Relaxed structures from a DFT study of Cl at the coincidence interface of Ir(111) with Si-terminated 3C-SiC(111)

They can include metastable forms and reference structures, such as a clean host or a free molecule. Learned potentials proposed many of the starting structures, and made any amorphous part.

A periodic cell (C36ClIr72Si36), relaxed in r2SCAN with the first 30 atoms held:
145
Lattice="8.1561 4.7089 0 -8.1561 4.7089 0 0 0 23.4848" pbc="T T T"
Si -2.705 1.571 20.454
Si -0.006 3.128 20.454
Si -2.704 4.687 20.454
Si 2.733 4.686 20.454
Si -5.423 6.28 20.454
Si 0.014 6.28 20.454
Si -2.725 7.837 20.454
Si 2.712 7.837 20.454
Si 0.015 9.395 20.454
C -1.805 3.129 20.968
C 3.632 3.129 20.968
C 0.914 7.838 20.968
C 0.914 1.559 21.086
C -4.524 4.698 21.055
C 0.914 4.698 21.055
C 6.351 4.698 21.055
C -1.805 6.268 21.086
C 3.632 6.268 21.086
Ir -0.452 0.756 23.014
Ir -4.537 3.143 23.014
Ir 0.901 3.143 23.014
Ir -5.864 5.487 23.014
Ir -3.17 5.465 23.014
Ir -0.427 5.487 23.014
Ir 2.267 5.465 23.014
Ir 5.011 5.487 23.014
Ir -1.818 7.852 23.014
Ir -1.805 3.129 23.057
Ir 3.632 3.129 23.057
Ir 0.914 7.838 23.057
Ir -3.191 2.339 1.723
Ir -0.448 2.345 1.726
Ir 2.25 2.336 1.725
Ir -7.265 4.713 1.726
Ir -4.538 4.702 1.665
Ir -1.825 4.713 1.726
Ir 0.897 4.698 1.666
Ir 3.612 4.714 1.725
Ir 6.336 4.701 1.667
Ir -0.468 7.047 1.722
Ir -3.168 7.053 1.726
Ir 2.268 7.052 1.73
Ir -1.843 1.568 3.893
Ir 0.883 1.565 3.936
Ir -5.905 3.922 3.902
Ir -3.196 3.921 3.908
Ir -0.474 3.923 3.912
Ir 2.24 3.918 3.901
Ir 4.965 3.923 3.906
Ir -4.55 6.264 3.904
Ir -1.833 6.274 3.935
Ir 0.89 6.273 3.901
Ir 3.603 6.274 3.939
Ir -0.478 8.628 3.909
Ir -0.524 0.804 6.09
Ir -4.552 3.139 6.13
Ir -1.847 3.148 6.149
Ir 0.878 3.141 6.118
Ir 3.592 3.106 6.106
Ir -5.929 5.483 6.11
Ir -3.203 5.49 6.126
Ir -0.478 5.49 6.112
Ir 2.225 5.492 6.113
Ir 4.945 5.484 6.121
Ir -1.84 7.846 6.12
Ir 0.868 7.852 6.13
Ir -7.347 4.748 8.234
Ir -0.522 2.356 8.323
Ir 2.217 2.359 8.321
Ir -4.571 4.705 8.333
Ir -1.83 4.724 8.34
Ir 0.863 4.711 8.328
Ir 3.581 4.66 8.256
Ir 6.288 4.714 8.334
Ir -3.229 7.055 8.326
Ir -0.497 7.077 8.316
Ir 2.227 7.051 8.319
Ir -3.234 2.361 8.366
Ir -6.202 4.063 10.36
Ir 3.562 5.978 10.431
Ir 0.816 1.613 10.481
Ir -1.827 6.359 10.478
Ir -1.931 1.567 10.61
Ir 4.974 3.847 10.598
Ir -0.427 3.878 10.601
Ir 2.201 3.887 10.597
Ir -2.972 4.111 10.628
Ir -4.653 6.277 10.588
Ir 0.805 6.29 10.569
Ir -0.54 8.681 10.637
Cl -4.688 3.112 11.514
Si 0.037 3.191 12.887
Si 5.473 3.191 12.889
Si 2.757 4.633 12.91
Si -5.306 6.264 12.907
Si 0.151 6.251 12.881
Si 0.032 9.342 12.892
Si -2.555 1.53 12.961
Si -2.634 4.662 12.966
C 0.97 1.55 13.445
Si -5.346 3.113 13.489
C -1.728 6.283 13.467
C -1.734 3.123 13.63
C 3.696 3.119 13.61
C 0.976 4.696 13.61
C 6.421 4.674 13.637
C 0.98 7.828 13.64
C -4.435 4.722 13.705
C 3.73 6.195 13.66
Si 0.956 1.556 15.408
Si -1.751 6.269 15.424
Si -1.752 3.122 15.483
Si 3.681 3.122 15.472
Si 0.961 4.692 15.469
Si 6.402 4.686 15.49
Si 3.708 6.209 15.536
Si 0.94 7.829 15.521
Si -4.453 4.727 15.552
C -0.846 1.553 16.073
C -3.565 3.116 16.107
C 1.862 3.115 16.063
C -6.298 4.702 16.083
C -0.858 4.702 16.07
C 4.597 4.663 16.123
C -3.551 6.285 16.099
C 1.867 6.258 16.099
C -0.859 7.823 16.09
Si 1.844 3.119 17.949
Si -0.865 1.556 17.956
Si -3.585 3.121 17.977
Si -6.315 4.701 17.965
Si -0.874 4.699 17.954
Si 4.57 4.683 17.985
Si -3.579 6.274 17.973
Si 1.847 6.262 17.973
Si -0.872 7.827 17.971
C -5.397 3.127 18.568
C 0.041 3.126 18.56
C -8.131 4.703 18.565
C -2.69 4.706 18.569
C 2.745 4.698 18.567
C -5.409 6.259 18.563
C 0.026 6.254 18.569
C 5.467 6.252 18.57
C -2.67 7.831 18.582

A slab (C36ClIr72Si36, net moment 7.7 μB), relaxed in r2SCAN with the first 30 atoms held:
145
Lattice="8.1561 4.7089 0 -8.1561 4.7089 0 0 0 34.1" pbc="T T F"
Si -2.704 1.57 14.015
Si -0.006 3.127 14.015
Si -2.704 4.686 14.015
Si 2.734 4.686 14.015
Si -5.423 6.279 14.015
Si 0.014 6.279 14.015
Si -2.725 7.836 14.015
Si 2.713 7.836 14.015
Si 0.015 9.395 14.015
C -1.805 3.128 14.529
C 3.633 3.128 14.529
C 0.914 7.837 14.529
C 0.914 1.558 14.646
C -4.523 4.697 14.616
C 0.914 4.697 14.616
C 6.351 4.697 14.616
C -1.805 6.267 14.646
C 3.633 6.267 14.646
Ir -0.451 0.755 16.574
Ir -4.536 3.142 16.574
Ir -1.805 3.128 16.617
Ir 0.901 3.142 16.574
Ir 3.633 3.128 16.617
Ir -5.864 5.487 16.574
Ir -3.17 5.464 16.574
Ir -0.426 5.486 16.574
Ir 2.267 5.464 16.574
Ir 5.011 5.486 16.574
Ir 0.914 7.837 16.617
Ir -1.818 7.851 16.574
Cl 5.442 6.263 4.423
Si 0.009 3.129 6.497
Si -2.711 4.699 6.496
Si 2.725 4.698 6.497
Si -5.43 6.267 6.497
Si 0.007 6.267 6.497
Si 5.445 6.267 6.496
Si -2.71 7.836 6.497
Si 2.726 7.837 6.497
Si 0.008 9.406 6.497
C 0.914 1.558 7.086
C -1.811 3.117 7.08
C 3.632 3.128 7.082
C -4.524 4.698 7.086
C 0.913 4.699 7.09
C 6.345 4.709 7.083
C -1.804 6.267 7.09
C 3.646 6.267 7.084
C 0.913 7.836 7.086
Si 0.914 1.558 8.995
Si -1.805 3.128 8.988
Si 3.633 3.128 8.99
Si -4.523 4.697 8.994
Si 0.914 4.697 8.995
Si 6.351 4.698 8.992
Si -1.805 6.267 8.995
Si 3.633 6.267 8.993
Si 0.914 7.837 8.991
C -0.9 1.561 9.599
C -3.615 3.129 9.599
C 1.823 3.128 9.598
C -6.337 4.695 9.598
C -0.901 4.694 9.597
C 4.537 4.695 9.599
C -3.619 6.269 9.598
C 1.82 6.269 9.597
C -0.897 7.839 9.597
Si -0.9 1.56 11.5
Si -3.615 3.128 11.5
Si 1.822 3.128 11.5
Si -6.337 4.696 11.5
Si -0.9 4.695 11.499
Si 4.538 4.696 11.5
Si -3.619 6.269 11.5
Si 1.819 6.269 11.499
Si -0.897 7.838 11.499
C 0.018 3.127 12.104
C -8.152 4.707 12.104
C -2.715 4.707 12.104
C 2.722 4.707 12.104
C -5.436 6.259 12.104
C 0.001 6.259 12.102
C 5.439 6.259 12.105
C -2.701 7.836 12.104
C 2.736 7.836 12.104
Ir -4.526 4.696 18.726
Ir 0.911 4.696 18.726
Ir 6.348 4.696 18.726
Ir -3.174 2.333 18.791
Ir -0.434 2.338 18.792
Ir 2.264 2.333 18.791
Ir -7.248 4.709 18.792
Ir -1.811 4.71 18.792
Ir 3.626 4.71 18.792
Ir -3.153 7.047 18.792
Ir -0.455 7.042 18.791
Ir 2.285 7.047 18.792
Ir -1.805 1.557 20.984
Ir 0.914 1.557 21.019
Ir -5.88 3.913 20.984
Ir -3.164 3.913 20.985
Ir -0.443 3.913 20.984
Ir 2.273 3.913 20.985
Ir 4.995 3.913 20.984
Ir -4.523 6.266 20.985
Ir -1.804 6.266 21.019
Ir 0.914 6.266 20.984
Ir 3.633 6.266 21.019
Ir -0.446 8.622 20.985
Ir -0.447 0.773 23.223
Ir -4.521 3.127 23.223
Ir -1.804 3.127 23.226
Ir 0.917 3.127 23.223
Ir 3.633 3.127 23.227
Ir -5.882 5.48 23.223
Ir -3.165 5.482 23.223
Ir -0.445 5.48 23.223
Ir 2.272 5.482 23.223
Ir 4.993 5.48 23.223
Ir -1.802 7.836 23.223
Ir 0.915 7.836 23.227
Ir -3.162 2.342 25.433
Ir -0.444 2.342 25.433
Ir 2.275 2.342 25.433
Ir -7.241 4.696 25.433
Ir -4.522 4.696 25.428
Ir -1.804 4.696 25.433
Ir 0.915 4.696 25.428
Ir 3.633 4.696 25.433
Ir 6.352 4.696 25.428
Ir -3.163 7.051 25.433
Ir -0.444 7.051 25.433
Ir 2.275 7.051 25.433
Ir -1.804 1.556 27.602
Ir 0.915 1.558 27.603
Ir -5.88 3.912 27.602
Ir -3.163 3.913 27.602
Ir -0.443 3.912 27.602
Ir 2.275 3.913 27.602
Ir 4.995 3.912 27.602
Ir -4.523 6.265 27.603
Ir -1.803 6.266 27.604
Ir 0.915 6.265 27.603
Ir 3.634 6.266 27.604
Ir -0.444 8.622 27.602

A slab (C36ClIr72Si36, net moment 8.7 μB), relaxed in r2SCAN with the first 30 atoms held:
145
Lattice="8.1561 4.7089 0 -8.1561 4.7089 0 0 0 34.1" pbc="T T F"
Si -2.704 1.57 14.015
Si -0.006 3.127 14.015
Si -2.704 4.686 14.015
Si 2.734 4.686 14.015
Si -5.423 6.279 14.015
Si 0.014 6.279 14.015
Si -2.725 7.836 14.015
Si 2.713 7.836 14.015
Si 0.015 9.395 14.015
C -1.805 3.128 14.529
C 3.633 3.128 14.529
C 0.914 7.837 14.529
C 0.914 1.558 14.646
C -4.523 4.697 14.616
C 0.914 4.697 14.616
C 6.351 4.697 14.616
C -1.805 6.267 14.646
C 3.633 6.267 14.646
Ir -0.451 0.755 16.574
Ir -4.536 3.142 16.574
Ir -1.805 3.128 16.617
Ir 0.901 3.142 16.574
Ir 3.633 3.128 16.617
Ir -5.864 5.487 16.574
Ir -3.17 5.464 16.574
Ir -0.426 5.486 16.574
Ir 2.267 5.464 16.574
Ir 5.011 5.486 16.574
Ir 0.914 7.837 16.617
Ir -1.818 7.851 16.574
Si 0.009 3.128 6.496
Si -2.711 4.698 6.496
Si 2.726 4.698 6.496
Si -5.43 6.267 6.496
Si 0.008 6.267 6.496
Si 5.445 6.267 6.496
Si -2.71 7.837 6.496
Si 2.727 7.837 6.496
Si 0.008 9.407 6.496
C 0.914 1.558 7.087
C -1.805 3.128 7.083
C 3.633 3.128 7.083
C -4.523 4.698 7.087
C 0.914 4.698 7.087
C 6.351 4.698 7.087
C -1.805 6.267 7.087
C 3.633 6.267 7.087
C 0.914 7.837 7.083
Si 0.914 1.558 8.994
Si -1.805 3.128 8.99
Si 3.633 3.128 8.99
Si -4.523 4.698 8.994
Si 0.914 4.698 8.994
Si 6.351 4.698 8.994
Si -1.805 6.267 8.994
Si 3.633 6.267 8.994
Si 0.914 7.837 8.99
C -0.9 1.561 9.598
C -3.614 3.128 9.598
C 1.823 3.128 9.598
C -6.337 4.695 9.598
C -0.899 4.695 9.598
C 4.538 4.695 9.598
C -3.619 6.269 9.598
C 1.819 6.269 9.598
C -0.896 7.837 9.598
Si -0.9 1.56 11.499
Si -3.615 3.128 11.5
Si 1.822 3.128 11.5
Si -6.337 4.696 11.5
Si -0.899 4.696 11.5
Si 4.538 4.696 11.5
Si -3.618 6.269 11.499
Si 1.819 6.269 11.5
Si -0.897 7.837 11.5
C 0.018 3.127 12.104
C -8.153 4.708 12.105
C -2.715 4.707 12.104
C 2.722 4.707 12.104
C -5.436 6.259 12.104
C 0.001 6.259 12.104
C 5.439 6.259 12.104
C -2.701 7.835 12.104
C 2.736 7.836 12.104
Ir -4.526 4.695 18.725
Ir 0.911 4.697 18.725
Ir 6.346 4.694 18.728
Ir -3.175 2.333 18.791
Ir -0.433 2.341 18.793
Ir 2.265 2.334 18.791
Ir -7.245 4.708 18.793
Ir -1.811 4.71 18.79
Ir 3.626 4.709 18.792
Ir -3.154 7.046 18.792
Ir -0.455 7.041 18.791
Ir 2.285 7.047 18.79
Ir -1.804 1.557 20.984
Ir 0.914 1.557 21.019
Ir -5.884 3.914 20.983
Ir -3.162 3.911 20.985
Ir -0.444 3.91 20.983
Ir 2.271 3.912 20.985
Ir 5 3.916 20.981
Ir -4.525 6.265 20.985
Ir -1.804 6.269 21.019
Ir 0.914 6.269 20.985
Ir 3.635 6.265 21.019
Ir -0.446 8.623 20.985
Ir -0.448 0.774 23.219
Ir -4.524 3.13 23.214
Ir -1.808 3.128 23.231
Ir 0.92 3.129 23.227
Ir 3.636 3.129 23.218
Ir -5.88 5.483 23.227
Ir -3.166 5.484 23.224
Ir -0.445 5.476 23.213
Ir 2.272 5.482 23.224
Ir 4.99 5.482 23.226
Ir -1.802 7.834 23.227
Ir 0.913 7.833 23.231
Ir -0.445 2.34 25.426
Ir -7.244 4.698 25.426
Ir -4.524 4.693 25.419
Ir -1.802 4.698 25.422
Ir 0.91 4.699 25.419
Ir 3.633 4.695 25.422
Ir 6.354 4.698 25.422
Ir -3.166 7.053 25.422
Ir 2.277 7.054 25.422
Ir -3.142 2.332 25.47
Ir 2.256 2.332 25.468
Ir -0.443 7.075 25.471
Ir -1.851 1.583 27.626
Ir 0.963 1.585 27.624
Ir -5.847 3.893 27.59
Ir -3.164 3.932 27.603
Ir 2.274 3.931 27.603
Ir 4.96 3.892 27.589
Ir -0.443 3.951 27.591
Ir -4.508 6.257 27.604
Ir -1.82 6.257 27.604
Ir 0.93 6.256 27.604
Ir 3.617 6.258 27.604
Ir -0.446 8.569 27.627
Cl -0.456 0.762 29.513

A slab (C36ClIr71Si36, net moment 7.7 μB), relaxed in r2SCAN with the first 30 atoms held:
144
Lattice="8.1561 4.7089 0 -8.1561 4.7089 0 0 0 34.1" pbc="T T F"
Si -2.704 1.57 14.015
Si -0.006 3.127 14.015
Si -2.704 4.686 14.015
Si 2.734 4.686 14.015
Si -5.423 6.279 14.015
Si 0.014 6.279 14.015
Si -2.725 7.836 14.015
Si 2.713 7.836 14.015
Si 0.015 9.395 14.015
C -1.805 3.128 14.529
C 3.633 3.128 14.529
C 0.914 7.837 14.529
C 0.914 1.558 14.646
C -4.523 4.697 14.616
C 0.914 4.697 14.616
C 6.351 4.697 14.616
C -1.805 6.267 14.646
C 3.633 6.267 14.646
Ir -0.451 0.755 16.574
Ir -4.536 3.142 16.574
Ir -1.805 3.128 16.617
Ir 0.901 3.142 16.574
Ir 3.633 3.128 16.617
Ir -5.864 5.487 16.574
Ir -3.17 5.464 16.574
Ir -0.426 5.486 16.574
Ir 2.267 5.464 16.574
Ir 5.011 5.486 16.574
Ir 0.914 7.837 16.617
Ir -1.818 7.851 16.574
Cl 0.011 3.128 4.423
Si 0.008 3.128 6.496
Si -2.713 4.698 6.497
Si 2.727 4.699 6.497
Si -5.429 6.266 6.497
Si 0.007 6.268 6.497
Si 5.443 6.266 6.497
Si -2.711 7.837 6.497
Si 2.727 7.837 6.497
Si 0.008 9.406 6.497
C 0.907 1.57 7.084
C -1.792 3.128 7.08
C 3.633 3.128 7.082
C -4.524 4.697 7.09
C 0.907 4.686 7.083
C 6.351 4.697 7.086
C -1.805 6.267 7.086
C 3.632 6.268 7.09
C 0.915 7.837 7.086
Si 0.914 1.558 8.993
Si -1.805 3.128 8.988
Si 3.632 3.128 8.99
Si -4.524 4.698 8.995
Si 0.914 4.697 8.992
Si 6.351 4.698 8.994
Si -1.805 6.267 8.994
Si 3.632 6.267 8.995
Si 0.914 7.837 8.991
C -0.901 1.56 9.599
C -3.613 3.128 9.597
C 1.823 3.128 9.599
C -6.338 4.696 9.597
C -0.9 4.695 9.599
C 4.538 4.695 9.598
C -3.619 6.269 9.598
C 1.818 6.268 9.597
C -0.896 7.837 9.598
Si -0.9 1.56 11.5
Si -3.615 3.128 11.499
Si 1.822 3.128 11.5
Si -6.337 4.696 11.499
Si -0.9 4.696 11.5
Si 4.538 4.695 11.5
Si -3.619 6.269 11.5
Si 1.818 6.268 11.499
Si -0.897 7.837 11.5
C 0.017 3.127 12.104
C -8.152 4.707 12.104
C -2.716 4.707 12.104
C 2.722 4.707 12.104
C -5.436 6.259 12.104
C 0.001 6.259 12.104
C 5.439 6.259 12.104
C -2.701 7.835 12.104
C 2.736 7.835 12.102
Ir -4.525 4.695 18.726
Ir 0.91 4.696 18.723
Ir 6.348 4.698 18.726
Ir -3.178 2.331 18.793
Ir -0.433 2.34 18.788
Ir 2.268 2.332 18.793
Ir -7.248 4.711 18.792
Ir -1.809 4.71 18.788
Ir 3.626 4.71 18.793
Ir -3.152 7.047 18.792
Ir -0.454 7.047 18.792
Ir 2.284 7.047 18.793
Ir -1.804 1.559 20.98
Ir 0.913 1.561 21.014
Ir -5.881 3.914 20.979
Ir -3.163 3.914 20.98
Ir -0.443 3.914 20.988
Ir 2.271 3.914 20.98
Ir 4.994 3.914 20.979
Ir -4.518 6.264 20.993
Ir -1.803 6.266 21.014
Ir 0.913 6.266 20.98
Ir 3.629 6.265 21.028
Ir -0.446 8.629 20.993
Ir -0.447 0.774 23.216
Ir -4.518 3.135 23.226
Ir -1.799 3.132 23.224
Ir 0.915 3.131 23.222
Ir 3.632 3.134 23.228
Ir -5.887 5.482 23.223
Ir -3.167 5.484 23.216
Ir -0.445 5.479 23.222
Ir 2.273 5.485 23.218
Ir 4.998 5.481 23.225
Ir -1.805 7.834 23.224
Ir 0.919 7.834 23.228
Ir -3.139 2.358 25.433
Ir 2.254 2.357 25.433
Ir -7.252 4.693 25.418
Ir -4.521 4.713 25.415
Ir 3.634 4.71 25.42
Ir 6.365 4.693 25.415
Ir -3.173 7.047 25.418
Ir -0.444 7.029 25.433
Ir 2.285 7.048 25.42
Ir -0.444 2.379 25.466
Ir -1.772 4.682 25.467
Ir 0.885 4.681 25.461
Ir -1.805 1.543 27.569
Ir 0.92 1.541 27.571
Ir -5.877 3.915 27.599
Ir -3.177 3.922 27.57
Ir 2.295 3.924 27.57
Ir 4.997 3.917 27.599
Ir -4.526 6.27 27.599
Ir -1.817 6.283 27.571
Ir 0.932 6.282 27.57
Ir 3.637 6.271 27.597
Ir -0.444 8.621 27.599
